Relaxed structures from a DFT study of interstitial Ti in YAl3N4 (Cm)

They can include metastable forms and reference structures, such as a clean host or a free molecule. Learned potentials proposed many of the starting structures, and made any amorphous part.

A periodic cell (Al27N36TiY9, charge +1, atomic moments summing to 2.2 μB), relaxed in r2SCAN:
73
Lattice="0 -9.8123 0 9.1326 0 5.0285 -8.6343 -4.9061 5.0669" pbc="T T T"
N 0.135 -1.637 1.286
N 0.192 -8.13 1.461
N 0.196 -4.956 1.458
Al 1.84 -1.637 2.046
Al 2.034 -8.281 2.081
Al 2.036 -4.803 2.081
Al -1.536 -8.328 2.238
Al -3.607 -6.543 2.2
Al -1.536 -4.757 2.236
Al -1.334 -1.638 2.432
N -1.809 -6.541 2.73
Ti 0.314 -6.541 2.923
N 4.721 -8.2 3.273
N 4.721 -4.886 3.273
N -1.239 -9.792 3.381
N -1.238 -3.296 3.382
N 4.74 -1.636 3.436
N -4.493 -6.542 3.903
N 1.21 -1.635 3.895
N -4.634 -9.834 3.953
N 1.448 -8.187 3.998
N 1.447 -4.903 3.998
N -4.635 -3.25 3.95
Al 6.316 -8.202 4.317
Al 6.315 -4.881 4.318
Al 0.406 -9.763 4.432
Al -5.424 -8.148 4.448
Al -5.426 -4.937 4.447
Al 0.408 -3.321 4.432
Al -5.548 -11.449 4.48
Al 6.343 -1.636 4.475
Y -2.272 -6.548 4.946
Y -2.706 -9.796 5.028
Y 9.065 -6.545 5.008
Y -2.708 -3.289 5.027
Y 3.14 -1.641 4.964
Y -8.571 -14.654 5.087
Y -8.576 -8.241 5.085
Y 3.459 -8.228 5.093
Y 3.46 -4.858 5.092
Al 1.092 -6.545 5.214
N 2.74 -6.544 6.133
N -2.534 -11.45 6.332
N 5.837 -8.29 6.295
N -2.526 -8.13 6.345
N -2.525 -4.959 6.343
N 5.838 -4.796 6.294
N 3.298 -9.896 6.394
N 3.298 -3.195 6.395
N -5.818 -11.448 6.526
N 0.1 -9.798 6.502
N -5.771 -8.119 6.475
N -5.775 -4.965 6.473
N 0.1 -3.288 6.5
N 6.031 -1.636 6.496
N 0.06 -6.543 6.803
Al -0.846 -11.449 7.087
Al 4.993 -9.904 7.115
Al 4.993 -3.182 7.113
Al -0.872 -8.191 7.187
Al -0.872 -4.895 7.187
Al -4.021 -11.45 7.434
Al -4.004 -8.114 7.435
Al -4.005 -4.972 7.433
Al 1.852 -9.818 7.503
Al 1.852 -3.271 7.502
Al 1.839 -6.545 7.683
N 1.948 -11.451 8.52
N 2.066 -8.197 8.54
N 2.064 -4.892 8.538
N -1.461 -11.447 8.951
N -1.392 -8.186 9.029
N -1.391 -4.897 9.03

A periodic cell (Al27N36TiY9, charge +3, atomic moments summing to 0.8 μB), relaxed in r2SCAN:
73
Lattice="0 -9.8123 0 9.1326 0 5.0285 -8.6343 -4.9061 5.0669" pbc="T T T"
Y 0.225 -6.59 0.145
Y 0.099 -3.225 0.101
N -0.59 -8.422 1.059
N 0.032 -4.867 1.382
N 0.099 -1.467 1.462
Ti 2.763 -8.045 2.027
Al 1.794 -4.877 2.054
Al 1.917 -1.721 2.072
Al 0.492 -9.443 2.25
Al -1.397 -4.874 2.539
Al -1.421 -1.661 2.53
Al -1.632 -8.098 2.572
N 4.562 -8.146 3.021
N -1.072 -9.744 3.474
N -1.236 -6.545 3.482
N 4.926 -4.886 3.535
N -1.288 -3.244 3.543
N 4.819 -1.648 3.465
N 1.308 -8.308 3.734
N 1.295 -11.401 3.929
N 1.276 -4.923 3.903
N -4.731 -13.054 4.015
N -4.625 -9.788 3.971
N 6.981 -9.784 4.004
N 7.19 -6.576 4.043
N -4.694 -6.482 3.991
N 7.329 -3.206 4.04
Al -5.595 -11.378 4.353
Al 0.432 -6.594 4.374
Al -5.652 -4.886 4.413
Al 0.398 -3.252 4.432
Al -5.507 -8.155 4.48
Al 6.319 -1.716 4.639
Al 0.477 -9.821 4.705
Al 6.451 -4.813 4.682
Y 3.344 -8.164 4.936
Al 6.861 -8.194 5.047
Y 3.247 -4.872 4.964
Y 3.243 -1.613 5.006
Y -2.668 -9.837 5.089
Y -2.76 -6.518 5.095
Y -2.806 -13.036 5.192
N -6.194 -11.309 6.173
N 3.34 -9.77 6.333
N 3.368 -6.529 6.277
N -6.346 -4.899 6.296
N 3.442 -3.248 6.329
N -2.223 -11.406 6.427
N -2.508 -8.186 6.411
N 0.21 -6.604 6.434
N -2.301 -4.908 6.364
N 0.278 -3.254 6.422
N -5.803 -8.187 6.546
N 6.009 -11.426 6.599
N 0.193 -9.739 6.572
N 6.024 -4.874 6.608
N 5.853 -8.131 6.665
Al -0.563 -4.903 6.829
Al -0.542 -11.449 7.161
Al 4.982 -9.802 7.163
Al -0.814 -8.146 7.183
Al 4.973 -6.463 7.17
Al 5.055 -3.262 7.195
Al 1.933 -6.582 7.397
Al 1.961 -3.246 7.401
Al 1.908 -9.736 7.49
Al -3.943 -8.201 7.566
Al -3.179 -4.875 7.941
Al -3.105 -11.452 7.995
N 1.979 -4.897 8.292
N 1.896 -11.419 8.358
N 2.009 -8.133 8.509
Y 0.427 -5.13 9.754

A periodic cell (Al27N36TiY9, charge -2), relaxed in r2SCAN:
73
Lattice="0 -9.8123 0 9.1326 0 5.0285 -8.6343 -4.9061 5.0669" pbc="T T T"
N 0.281 -4.967 1.386
N 0.275 -1.59 1.378
N -0.01 -8.188 1.507
N 2.82 -6.694 2.447
Al 1.838 -4.963 2.416
N 2.808 -3.275 2.362
Al 1.831 -1.591 2.41
N 2.816 -9.68 2.46
Al 1.523 -8.188 2.514
Al -1.267 -4.935 2.455
Al -1.267 -1.613 2.454
Al -1.448 -8.184 2.591
Al 4.756 -9.8 2.733
Al 4.765 -6.562 2.737
Al 4.677 -3.278 2.698
N -1.167 -3.276 3.345
N -4.616 -9.721 3.54
N -1.418 -9.869 3.556
N 5.06 -8.182 3.634
N -4.599 -6.61 3.556
N -1.414 -6.494 3.551
N 4.985 -4.917 3.616
N 4.995 -1.635 3.606
N -4.485 -3.257 3.798
Al -5.556 -11.323 3.858
Al -5.549 -5.017 3.871
N 1.105 -11.407 4.193
N 1.116 -4.958 4.201
N 0.927 -8.18 4.269
Al 6.599 -4.908 4.527
Al 0.345 -3.277 4.508
Al 6.602 -1.638 4.525
Al 0.145 -9.836 4.634
Al 6.633 -8.18 4.571
Al 0.148 -6.527 4.633
Y 3.154 -8.179 4.715
Y 3.237 -4.948 4.946
Y 3.232 -1.611 4.917
Y -8.205 -11.545 5.106
Y -3.047 -9.825 5.099
Y -8.282 -8.188 5.09
Y -3.03 -6.534 5.109
Y -8.198 -4.821 5.102
Y -2.507 -3.269 5.09
Ti -5.26 -13.065 5.757
N 3.389 -9.705 6.23
N 3.4 -6.678 6.261
N 3.462 -3.27 6.266
N -2.668 -8.187 6.438
N 6.18 -4.889 6.433
N -0.072 -3.273 6.444
N 6.18 -1.651 6.433
N -2.624 -11.446 6.454
N -0.09 -9.811 6.532
N 6.129 -8.177 6.456
N -0.1 -6.546 6.531
N -2.629 -4.903 6.453
Al 5.23 -9.854 6.845
Al 5.245 -6.498 6.859
Al 5.209 -3.267 6.976
Al -0.879 -11.435 7.204
Al 1.693 -9.81 7.183
Al -0.941 -8.182 7.172
Al 1.683 -6.545 7.188
Al -0.883 -4.915 7.205
Al 1.778 -3.269 7.197
N 1.9 -11.427 8.032
Al 3.661 -8.157 8.026
N 1.908 -4.925 8.027
N 1.849 -8.176 8.127
N -1.141 -11.446 9.094
N -1.161 -8.181 9.09
N -1.136 -4.909 9.094

A periodic cell (Al27N36TiY9, charge -4), relaxed in r2SCAN:
73
Lattice="0 -9.8123 0 9.1326 0 5.0285 -8.6343 -4.9061 5.0669" pbc="T T T"
Y 0.027 -3.505 0.133
N 0.271 -1.573 1.167
Al -1.929 -8.2 1.8
Al 2.787 -8.139 1.831
N 0.872 -8.048 1.758
N 0.852 -5.019 1.752
Al -1.894 -4.919 1.818
Al 2.076 -1.432 1.841
Al 2.753 -4.939 1.968
Al -1.468 -1.626 2.05
N -1.475 -6.567 2.524
N -1.287 -3.356 2.731
N -1.385 -9.724 2.82
Ti 0.578 -6.507 2.965
Al 0.36 -9.193 3.214
N 4.435 -8.26 3.218
N 4.565 -4.83 3.2
Al 0.519 -3.86 3.34
N 4.583 -1.661 3.448
N 1.785 -10.244 3.464
N -4.361 -6.575 3.817
N -4.381 -9.793 3.887
N 6.628 -6.585 3.87
N -4.274 -3.297 3.894
N 6.948 -9.868 4.126
N 7.012 -3.206 4.146
Al -5.176 -11.466 4.449
Al 6.038 -8.258 4.445
Al -5.16 -4.936 4.407
Al -5.23 -8.153 4.486
Al 6.181 -4.864 4.451
Al 6.103 -1.648 4.543
N 0.363 -7.955 4.607
N 0.025 -5.164 4.62
Y -2.025 -6.578 4.773
Y 2.792 -1.752 4.847
Y -2.355 -9.793 4.894
Y 2.782 -8.431 4.854
Y -2.146 -3.42 4.87
Y 9.123 -9.553 5.029
Y 3.127 -4.871 4.966
Y 8.901 -6.555 5.115
Al 0.801 -6.504 5.641
N -2.176 -11.514 6.178
N -5.394 -4.948 6.238
N -5.115 -11.422 6.293
N -2.362 -8.154 6.326
N 5.378 -8.223 6.262
N 2.738 -6.614 6.271
N -2.407 -5.012 6.34
N 5.388 -4.941 6.253
N 3.049 -9.976 6.369
N -5.485 -8.043 6.367
N 3.103 -3.262 6.419
N 5.795 -1.644 6.431
Al 4.781 -9.891 7.021
Al 4.677 -6.604 6.979
Al 4.841 -3.232 7.043
Al -0.827 -11.497 7.444
Al -3.876 -8.052 7.395
N 0.1 -6.555 7.355
Al -3.904 -5.045 7.407
Al -3.579 -11.467 7.497
Al -0.888 -8.229 7.488
Al -0.929 -4.915 7.468
N 0.085 -13.124 7.612
N 0.072 -9.865 7.629
Al 1.933 -13.079 7.821
Al 1.921 -9.903 7.835
Al 1.922 -6.579 7.965
N 2.257 -4.919 8.736
N 2.218 -11.497 8.849
N 2.22 -8.236 8.755

A periodic cell (Al27N36TiY9, charge +4), relaxed in HSE06:
73
Lattice="0 -9.8123 0 9.1326 0 5.0285 -8.6343 -4.9061 5.0669" pbc="T T T"
Y 0.225 -6.62 0.137
Y 0.108 -3.249 0.107
N -0.599 -8.442 1.043
N 2.302 -9.736 1.274
N 0.051 -4.898 1.36
N 0.125 -1.465 1.429
Ti 2.728 -8.073 2.126
Al 1.796 -4.893 2.059
Al 1.938 -1.725 2.075
Al 0.458 -9.493 2.213
Al -1.375 -4.882 2.522
Al -1.402 -1.667 2.508
Al -1.637 -8.095 2.556
N 4.456 -8.127 2.984
N -1.043 -9.727 3.466
N -1.224 -6.555 3.477
N 4.917 -4.881 3.539
N -1.265 -3.243 3.516
N 4.781 -1.642 3.457
N 1.414 -8.283 3.701
N 1.306 -11.385 3.914
N 1.286 -4.914 3.903
N -4.72 -13.061 3.998
N -4.611 -9.803 4.007
N 6.915 -9.768 4.014
N 7.171 -6.579 4.037
N -4.695 -6.469 4.02
N 7.336 -3.183 4.043
Al -5.585 -11.403 4.368
Al 0.446 -6.573 4.367
Al -5.659 -4.864 4.408
Al 0.408 -3.242 4.411
Al -5.501 -8.156 4.485
Al 6.285 -1.717 4.634
Al 0.497 -9.823 4.698
Al 6.449 -4.803 4.677
Y 3.243 -4.876 4.967
Y 3.232 -1.618 5.017
Y -2.799 -13.029 5.141
Y -2.637 -9.819 5.093
Y 3.48 -8.172 5.059
Al 6.869 -8.189 5.051
Y -2.753 -6.52 5.096
N -6.191 -11.401 6.225
N 3.371 -6.509 6.307
N -2.323 -4.882 6.348
N 3.436 -3.255 6.324
N -2.246 -11.417 6.411
N 3.338 -9.796 6.367
N -2.508 -8.177 6.413
N 0.207 -6.587 6.427
N 0.285 -3.24 6.406
N -5.808 -8.2 6.539
N 6.016 -11.427 6.604
N 0.192 -9.738 6.561
N 6.036 -4.876 6.606
N 5.822 -8.13 6.65
Al -0.573 -4.88 6.777
Al -0.562 -11.454 7.145
Al 4.985 -9.832 7.197
Al -0.815 -8.135 7.183
Al 4.978 -6.435 7.204
Al 5.055 -3.266 7.183
Al 1.929 -6.57 7.411
Al 1.963 -3.242 7.411
Al 1.899 -9.742 7.51
Al -3.945 -8.202 7.561
Al -3.208 -4.879 7.916
Al -3.125 -11.432 7.972
N 1.955 -4.888 8.32
N 1.904 -11.418 8.38
N 2.009 -8.128 8.513
Y 0.361 -5.146 9.721

A periodic cell (Al27N36TiY9, charge +3, net moment 1 μB), relaxed in HSE06:
73
Lattice="0 -9.8123 0 9.1326 0 5.0285 -8.6343 -4.9061 5.0669" pbc="T T T"
Y 0.228 -6.587 0.146
Y 0.1 -3.22 0.095
N -0.578 -8.414 1.067
N 0.029 -4.862 1.369
N 0.094 -1.465 1.448
Ti 2.771 -8.044 2.02
Al 1.789 -4.877 2.052
Al 1.915 -1.716 2.065
Al 0.494 -9.443 2.258
Al -1.393 -4.876 2.532
Al -1.42 -1.657 2.522
Al -1.631 -8.096 2.573
N 4.56 -8.147 3.059
N -1.081 -9.745 3.476
N -1.248 -6.542 3.487
N 4.923 -4.887 3.539
N -1.283 -3.243 3.533
N 4.819 -1.645 3.469
N 1.307 -8.311 3.737
N 1.3 -11.4 3.925
N 1.284 -4.926 3.905
N -4.722 -13.058 4.024
N -4.624 -9.791 3.974
N 6.991 -9.788 4.011
N 7.193 -6.575 4.044
N -4.695 -6.482 3.995
Al -5.594 -11.383 4.358
Al 0.423 -6.593 4.367
Al -5.656 -4.885 4.414
Al 0.401 -3.253 4.422
Al -5.508 -8.156 4.479
Al 6.323 -1.72 4.639
Al 0.467 -9.828 4.705
Al 6.45 -4.81 4.68
Y 3.326 -8.165 4.937
Y 3.248 -4.877 4.968
Y 3.244 -1.614 5.005
Y -2.672 -9.836 5.096
Al 6.866 -8.194 5.052
Y -2.767 -6.515 5.102
Y -2.793 -13.038 5.18
N -6.203 -11.319 6.178
N -6.353 -14.7 6.299
N 3.335 -9.769 6.323
N 3.369 -6.535 6.273
N 3.441 -3.248 6.327
N -2.233 -11.411 6.423
N -2.508 -8.185 6.406
N 0.212 -6.604 6.43
N -2.299 -4.902 6.362
N 0.282 -3.253 6.415
N -5.808 -8.186 6.545
N 6.007 -11.426 6.598
N 0.191 -9.743 6.572
N 6.024 -4.877 6.607
N 5.852 -8.134 6.668
Al -0.558 -4.903 6.822
Al -0.547 -11.453 7.155
Al 4.977 -9.803 7.163
Al -0.813 -8.146 7.18
Al 4.972 -6.465 7.174
Al 5.054 -3.263 7.196
Al 1.935 -6.581 7.397
Al 1.963 -3.245 7.402
Al 1.909 -9.742 7.488
Al -3.933 -8.2 7.571
Al -3.167 -4.87 7.946
Al -3.104 -11.455 7.997
N 1.971 -4.898 8.294
N 1.898 -11.421 8.362
N 2.009 -8.136 8.506
N -1.299 -8.113 9.104
Y 0.43 -5.112 9.764

A periodic cell (Al27N36TiY9, charge +2, net moment 2 μB), relaxed in HSE06:
73
Lattice="0 -9.8123 0 9.1326 0 5.0285 -8.6343 -4.9061 5.0669" pbc="T T T"
Y 0.058 -3.354 0.033
N 0.132 -1.657 1.285
N 0.17 -8.12 1.468
N 0.196 -5.003 1.487
Al 1.839 -1.645 2.047
Al 2.026 -8.271 2.061
Al 2.063 -4.825 2.065
Al -1.576 -8.381 2.2
Al -3.61 -6.566 2.216
Al -1.552 -4.761 2.238
Al -1.341 -1.656 2.427
N -1.763 -6.589 2.803
Ti 0.261 -6.557 2.947
N 4.701 -8.201 3.293
N 4.707 -4.901 3.289
N -1.251 -9.806 3.376
N -1.245 -3.316 3.384
N 4.732 -1.645 3.447
N -4.632 -9.843 3.949
N -4.505 -6.555 3.912
N 1.215 -1.644 3.897
N 1.358 -8.124 3.982
N 1.393 -4.97 3.97
N -4.628 -3.266 3.952
Al 6.306 -8.205 4.317
Al 6.312 -4.903 4.316
Al 0.387 -9.784 4.433
Al -5.439 -8.169 4.45
Al 0.396 -3.33 4.43
Al -5.544 -11.462 4.458
Al -5.439 -4.939 4.45
Al 6.342 -1.646 4.478
Y -2.71 -9.809 5.033
Y -2.379 -6.546 4.986
Y -2.706 -3.292 5.039
Y 3.14 -1.662 4.975
Y -8.569 -14.678 5.092
Y 3.424 -8.248 5.081
Y 3.443 -4.88 5.085
Al 1.094 -6.547 5.239
N 2.741 -6.562 6.136
N -2.534 -11.455 6.336
N 5.824 -8.29 6.303
N -2.534 -8.147 6.349
N 5.856 -4.84 6.317
N 3.287 -9.901 6.375
N -2.541 -4.951 6.357
N 3.302 -3.231 6.38
N -5.815 -11.458 6.506
N 0.097 -9.803 6.492
N -5.776 -8.133 6.483
N -5.789 -4.963 6.485
N 0.101 -3.307 6.489
N 6.023 -1.653 6.497
N 0.044 -6.552 6.793
Al -0.84 -11.459 7.081
Al 4.976 -9.92 7.11
Al 4.991 -3.203 7.116
Al -0.878 -8.205 7.191
Al -0.881 -4.9 7.192
Al -4.02 -11.461 7.434
Al 1.848 -9.829 7.495
Al -4.004 -8.126 7.451
Al -4.015 -4.975 7.452
Al 1.855 -3.294 7.493
Al 1.838 -6.561 7.691
N 1.951 -11.469 8.502
N 2.051 -4.906 8.545
N 2.046 -8.215 8.551
N -1.388 -14.71 9.044
N -1.445 -11.459 8.957
N -1.388 -8.206 9.042
Y 0.451 -11.466 10.059

A periodic cell (Al27N36TiY9, charge +1, net moment 3 μB), relaxed in HSE06:
73
Lattice="0 -9.8123 0 9.1326 0 5.0285 -8.6343 -4.9061 5.0669" pbc="T T T"
N 0.138 -1.638 1.282
N 0.192 -8.13 1.456
N 0.195 -4.955 1.452
Al 1.844 -1.637 2.042
Al 2.035 -8.281 2.082
Al 2.037 -4.802 2.08
Al -1.534 -8.332 2.232
Al -3.6 -6.543 2.208
Al -1.534 -4.756 2.231
Al -1.33 -1.639 2.429
N -1.797 -6.543 2.742
Ti 0.318 -6.541 2.925
N 4.718 -8.198 3.285
N 4.717 -4.89 3.285
N -1.243 -9.794 3.382
N -1.243 -3.297 3.383
N 4.736 -1.637 3.445
N -4.494 -6.541 3.908
N 1.214 -1.635 3.893
N -4.625 -9.833 3.952
N 1.439 -8.183 3.985
N 1.439 -4.904 3.983
N -4.625 -3.249 3.951
Al 6.314 -8.196 4.323
Al 6.312 -4.887 4.323
Al 0.406 -9.762 4.427
Al -5.425 -4.934 4.45
Al 0.406 -3.322 4.427
Al -5.546 -11.448 4.47
Al -5.424 -8.149 4.45
Al 6.343 -1.635 4.476
Y -2.701 -9.799 5.033
Y -2.29 -6.545 4.954
Y 9.075 -6.544 5.009
Y -2.702 -3.288 5.034
Y 3.134 -1.64 4.967
Y -8.569 -14.664 5.081
Y -8.574 -8.234 5.078
Y 3.451 -8.229 5.09
Y 3.452 -4.858 5.089
Al 1.076 -6.544 5.225
N 2.73 -6.544 6.12
N -2.532 -11.449 6.333
N 5.834 -8.285 6.296
N -2.53 -8.132 6.34
N -2.53 -4.956 6.339
N 5.835 -4.799 6.296
N 3.298 -9.891 6.381
N 3.298 -3.199 6.381
N -5.821 -11.449 6.518
N 0.101 -9.793 6.502
N -5.769 -8.121 6.48
N -5.772 -4.961 6.478
N 0.102 -3.292 6.501
N 6.032 -1.636 6.496
N 0.053 -6.543 6.818
Al -0.84 -11.449 7.087
Al 4.992 -9.902 7.109
Al 4.992 -3.183 7.108
Al -0.878 -8.194 7.19
Al -0.878 -4.891 7.19
Al -4.022 -11.451 7.434
Al -4.001 -8.116 7.441
Al -4.001 -4.972 7.44
Al 1.858 -9.816 7.498
Al 1.857 -3.275 7.498
Al 1.846 -6.546 7.682
N 1.949 -11.452 8.513
N 2.067 -8.199 8.543
N 2.066 -4.893 8.541
N -1.39 -14.703 9.036
N -1.448 -11.447 8.956
N -1.392 -8.191 9.035

A periodic cell (Al27N36TiY9), relaxed in HSE06:
73
Lattice="0 -9.8123 0 9.1326 0 5.0285 -8.6343 -4.9061 5.0669" pbc="T T T"
Y 0.027 -9.744 0.046
Y 0.028 -3.34 0.043
N 0.181 -1.637 1.296
N 0.328 -5.04 1.449
N 0.328 -8.043 1.453
Al 2.287 -8.219 1.733
Al 2.29 -4.865 1.73
Al 1.897 -1.637 2.045
Al -1.345 -1.64 2.415
Al -1.322 -8.19 2.498
Al -1.323 -4.9 2.497
Ti 0.917 -6.538 2.837
N -1.228 -9.85 3.405
N 4.758 -8.197 3.378
N 4.757 -4.895 3.379
N -1.228 -3.241 3.407
N 4.76 -1.639 3.414
N -1.243 -6.546 3.507
N -4.578 -9.772 3.817
N -4.697 -6.538 3.78
N -4.578 -3.308 3.815
N 1.298 -1.636 3.945
N 7.214 -9.779 4.02
N 7.214 -3.307 4.018
Al -5.448 -11.447 4.191
Al -5.503 -8.172 4.314
Al -5.504 -4.908 4.316
N 0.851 -8.044 4.431
N 0.846 -5.044 4.43
Al 6.317 -8.157 4.483
Al 6.316 -4.928 4.483
Al 6.357 -1.637 4.481
Al 0.312 -9.807 4.566
Al 0.312 -3.279 4.566
Y 3.022 -8.134 4.809
Y 3.019 -4.949 4.808
Y -2.721 -9.811 5.031
Y -2.883 -6.545 5.004
Y -2.723 -3.278 5.031
Y 3.248 -1.638 5.015
Al 0.075 -6.546 5.117
N -5.663 -11.45 6.105
N 3.302 -6.542 6.247
N 3.344 -9.727 6.254
N -2.501 -8.151 6.349
N -2.502 -4.939 6.348
N 3.344 -3.359 6.256
N -2.553 -11.45 6.364
N -5.661 -8.086 6.367
N -5.665 -4.999 6.37
N 6.01 -1.637 6.441
N 6.087 -8.155 6.469
N 6.088 -4.931 6.47
N 0.054 -13.042 6.591
N 0.053 -9.856 6.588
Al 5.066 -9.756 7.002
N 0.028 -6.542 6.951
Al 5.03 -6.541 6.981
Al 5.065 -3.329 7.002
Al -0.887 -11.449 7.17
Al -0.876 -8.222 7.244
Al -0.876 -4.864 7.244
Al 1.869 -9.793 7.391
Al 1.869 -3.294 7.393
Al -4.028 -11.452 7.486
Al -3.923 -8.16 7.509
Al 1.907 -6.543 7.521
Al -3.924 -4.932 7.508
N 2.042 -11.447 8.319
N 1.973 -8.216 8.483
N 1.972 -4.869 8.485
N -1.401 -11.449 9.042
Y 0.602 -11.45 9.972

A periodic cell (Al27N36TiY9, charge -1, net moment 1 μB), relaxed in HSE06:
73
Lattice="0 -9.8123 0 9.1326 0 5.0285 -8.6343 -4.9061 5.0669" pbc="T T T"
Y 0.037 -9.727 0.024
Y 0.037 -3.359 0.021
N 0.172 -1.639 1.291
N 0.346 -8.086 1.485
N 0.345 -5.002 1.482
Al 2.278 -8.237 1.741
Al 2.28 -4.848 1.739
Al 1.884 -1.638 2.035
Al -1.34 -1.64 2.411
Al -1.297 -8.203 2.502
Al -1.299 -4.887 2.501
Ti 0.914 -6.539 2.801
N -1.239 -9.86 3.42
N 4.769 -8.208 3.381
N 4.769 -4.884 3.382
N -1.239 -3.231 3.421
N 4.755 -1.64 3.412
N -1.223 -6.546 3.49
N -4.58 -9.773 3.813
N -4.67 -6.538 3.777
N -4.58 -3.306 3.813
N 1.296 -1.636 3.949
N 7.207 -9.791 4.014
N 7.217 -6.542 3.977
N 7.208 -3.295 4.01
Al -5.463 -11.446 4.192
Al -5.494 -8.165 4.31
Al -5.495 -4.915 4.311
Al 6.326 -8.164 4.483
N 0.848 -8.07 4.474
N 0.846 -5.019 4.473
Al 6.326 -4.921 4.482
Al 6.358 -1.637 4.478
Al 0.305 -9.816 4.576
Al 0.305 -3.271 4.575
Y 3.018 -8.125 4.796
Y 3.017 -4.956 4.796
Y -2.734 -9.814 5.039
Y -2.851 -6.545 4.99
Y -2.735 -3.275 5.038
Y 3.246 -1.638 5.016
Al 0.116 -6.545 5.113
N -5.681 -11.45 6.094
N 3.316 -6.541 6.244
N 3.34 -9.728 6.253
N -2.504 -8.148 6.345
N -2.505 -4.941 6.344
N 3.339 -3.355 6.257
N -2.575 -11.45 6.376
N -5.653 -8.076 6.352
N -5.658 -5.01 6.353
N 6.004 -1.637 6.438
N 6.096 -8.161 6.472
N 6.097 -4.925 6.473
N 0.039 -13.033 6.603
N 0.039 -9.864 6.6
N 0.024 -6.542 6.949
Al 5.062 -9.755 6.999
Al 5.042 -6.541 6.975
Al 5.061 -3.329 7
Al -0.907 -11.449 7.184
Al -0.878 -8.219 7.239
Al -0.879 -4.866 7.241
Al 1.863 -9.791 7.397
Al 1.862 -3.295 7.4
Al -4.07 -11.452 7.499
Al -3.928 -8.157 7.505
Al 1.912 -6.543 7.507
Al -3.928 -4.934 7.504
N 2.034 -11.445 8.316
N 1.991 -8.202 8.467
N 1.99 -4.883 8.469
Y 0.583 -11.453 9.969

A periodic cell (Al27N36TiY9, charge -2, net moment 2 μB), relaxed in HSE06:
73
Lattice="0 -9.8123 0 9.1326 0 5.0285 -8.6343 -4.9061 5.0669" pbc="T T T"
N 0.177 -1.646 1.289
N 0.344 -8.075 1.526
N 0.338 -5.01 1.505
Al 2.29 -4.87 1.742
Al 2.269 -8.331 1.839
Al 1.891 -1.626 2.036
Al -1.33 -1.653 2.414
Al -1.305 -8.196 2.513
Al -1.327 -4.896 2.499
Ti 0.898 -6.522 2.836
N -1.22 -9.866 3.405
N 4.814 -8.164 3.399
N 4.778 -4.887 3.385
N -1.277 -3.25 3.43
N 4.778 -1.652 3.409
N -1.274 -6.541 3.513
N -4.669 -6.554 3.742
N -4.567 -9.784 3.82
N -4.58 -3.303 3.778
N 7.231 -9.788 4.044
N 7.22 -3.297 4.014
N 1.241 -1.726 3.954
Al -5.456 -11.458 4.21
Al -5.489 -8.17 4.298
Al -5.495 -4.916 4.258
Al 0.348 -9.814 4.533
Al 6.353 -8.153 4.494
N 0.822 -8.041 4.492
N 0.827 -5.041 4.487
Al 6.337 -4.921 4.482
Al 6.37 -1.635 4.482
Al 0.275 -3.299 4.583
Y 3.019 -8.133 4.782
Y 3.007 -4.931 4.789
Y -2.703 -9.804 5.026
Y -2.902 -6.522 5.029
Y 3.207 -1.594 4.953
Y -8.558 -14.621 5.1
Y -2.769 -13.084 5.054
Y -8.583 -8.282 5.091
Al 0.07 -6.543 5.136
N -5.662 -11.489 6.121
N 3.313 -6.513 6.227
N -5.645 -5.032 6.221
N 3.334 -3.312 6.226
N 3.348 -9.725 6.262
N -5.641 -8.091 6.34
N -2.493 -8.146 6.345
N -2.558 -11.432 6.366
N -2.524 -4.921 6.385
N 6.022 -1.633 6.438
N 6.1 -8.161 6.473
N 6.085 -4.921 6.457
N 0.032 -13.037 6.611
N 0.054 -9.863 6.595
Al 5.066 -9.763 6.997
N 0.009 -6.536 6.97
Al 5.037 -6.543 6.958
Al 5.055 -3.307 6.974
Al -0.892 -11.443 7.181
Al -0.868 -8.224 7.243
Al -0.89 -4.858 7.266
Al 1.87 -9.789 7.398
Al 1.864 -3.281 7.384
Al -4.048 -11.446 7.495
Al -3.917 -8.165 7.508
Al 1.91 -6.536 7.486
Al -3.991 -4.912 7.535
N 2.047 -11.441 8.322
N 1.986 -4.876 8.432
N 1.996 -8.193 8.458
N -1.393 -11.435 9.044
Y 0.603 -11.461 9.967

A periodic cell (Al27N36TiY9, charge -3, net moment 1 μB), relaxed in HSE06:
73
Lattice="0 -9.8123 0 9.1326 0 5.0285 -8.6343 -4.9061 5.0669" pbc="T T T"
Y 0.034 -9.499 0.046
Y 0.077 -3.066 0.137
N -0.076 -1.308 1.379
N 0.311 -7.831 1.469
N 0.291 -4.779 1.531
Al 2.453 -8.006 1.71
Al 2.192 -4.048 1.988
Al 1.545 -1.463 2.271
Al -1.506 -11.326 2.541
Al -1.343 -8.125 2.585
Al -1.393 -4.798 2.563
Ti 0.896 -6.362 2.921
N 4.802 -8.256 3.433
N 4.84 -1.717 3.404
N 4.885 -4.988 3.459
N -1.354 -3.153 3.51
N -4.653 -9.938 3.583
N -1.452 -9.73 3.583
N -1.361 -6.459 3.557
N -4.725 -6.611 3.715
N -4.596 -3.495 3.657
N 7.234 -9.807 4.035
Al -5.354 -11.61 4.108
N 1.034 -11.263 4.143
N 7.339 -6.605 4.063
N 7.295 -3.344 4.094
Al -5.42 -8.325 4.22
Al -5.512 -5.002 4.305
N 0.768 -8.002 4.423
Al 6.344 -8.184 4.516
N 0.782 -4.992 4.492
Al 6.402 -4.978 4.535
Al 6.392 -1.665 4.502
Al 0.11 -9.708 4.746
Y 3.024 -5.001 4.738
Al 0.211 -3.225 4.653
Y 2.951 -8.182 4.756
Y 3.138 -1.73 4.839
Y -8.461 -11.191 5.01
Y -2.913 -13.079 5.136
Y -3.008 -6.69 5.11
Al -0.036 -6.526 5.143
Y -3.076 -9.891 5.202
N -4.947 -11.799 5.905
N -4.895 -8.494 5.998
N 3.323 -9.84 6.113
N 3.3 -6.614 6.207
N 3.304 -3.387 6.17
N -2.346 -11.479 6.45
N -2.248 -8.233 6.386
N -2.501 -5.001 6.351
N 5.982 -1.686 6.413
N 6.08 -8.189 6.456
N -5.736 -4.97 6.454
N 6.087 -4.963 6.455
N 0.105 -13.094 6.677
N 0.189 -9.868 6.743
Al 5.044 -9.835 6.879
Al 5.039 -3.39 6.913
N 0.09 -6.552 6.989
Al 5.031 -6.58 6.96
Al -0.75 -11.474 7.25
Al -0.72 -8.268 7.333
Al -0.866 -4.896 7.268
Al 1.992 -9.883 7.424
Al 1.904 -3.375 7.407
Al -3.899 -11.513 7.5
Al -3.737 -8.283 7.518
Al 1.954 -6.603 7.527
Al -3.926 -4.984 7.538
N 2.074 -11.566 8.388
N 1.995 -8.293 8.521
N 1.975 -4.96 8.504
